Relaxed point defects in AsBrTe2Ba4 (Cmmm)

Each is one defect in a periodic cell, named by the atoms that it adds and removes. Nearby atoms may have rearranged, and its site needn't be the most stable one. Unless it was free, the lattice is the bulk crystal's, which may come from another functional.

One Br vacancy (As8Ba32Br7Te16, net moment 1 μB), relaxed in r2SCAN+rVV10:
63
Lattice="0 9.7831 -9.7203 0 19.5662 0 13.8207 9.7831 -9.7203" pbc="T T T"
Te 10.368 17.118 -17.009
Te 10.368 22.014 -17.009
Ba 10.181 14.675 -14.58
Ba 10.557 19.566 -14.582
Ba 10.181 24.458 -14.58
Ba 10.557 29.349 -14.579
Br 6.91 19.566 -14.542
Te 10.368 12.231 -12.152
Ba 6.91 12.481 -12.176
Te 10.366 17.12 -12.15
Te 10.366 22.012 -12.15
Ba 6.91 26.652 -12.176
Te 10.368 26.901 -12.152
Ba 6.91 16.9 -12.146
Ba 6.91 22.233 -12.146
Ba 3.222 9.783 -9.72
Ba 10.599 9.783 -9.72
Ba 3.652 14.673 -9.72
As 6.91 14.679 -9.72
Ba 10.169 14.673 -9.72
Ba 3.259 19.566 -9.72
Br 6.91 19.566 -9.72
Ba 10.562 19.566 -9.72
Ba 3.652 24.459 -9.72
As 6.91 24.454 -9.72
Ba 10.169 24.459 -9.72
Te 3.452 7.335 -7.289
Ba 0 7.561 -7.281
Ba 0 12.005 -7.281
Te 3.452 12.231 -7.289
Ba 6.91 12.481 -7.265
Ba 6.91 16.9 -7.295
Te 3.455 17.12 -7.29
Te 10.366 17.12 -7.29
Ba 0 17.35 -7.292
Ba 0 21.782 -7.292
Te 3.455 22.012 -7.29
Te 10.366 22.012 -7.29
Ba 6.91 22.233 -7.295
Ba 6.91 26.652 -7.265
Br 0 4.892 -4.86
Ba 3.64 4.892 -4.86
As 6.91 4.892 -4.86
As 0 9.783 -4.86
Ba 3.263 9.783 -4.862
Br 0 14.675 -4.86
Ba 3.64 14.675 -4.86
As 6.91 14.675 -4.86
As 0 19.566 -4.861
Ba 3.263 19.566 -4.858
Br 6.91 19.566 -4.899
Te 3.452 2.448 -2.431
Te 3.455 7.337 -2.43
Ba 0 7.567 -2.428
Ba 0 11.999 -2.428
Te 3.455 12.229 -2.43
Te 3.452 17.118 -2.431
Ba 0 17.344 -2.439
Ba 0 21.789 -2.439
As 0 0 0
Br 0 4.892 0
As 0 9.783 0
Br 0 14.674 0
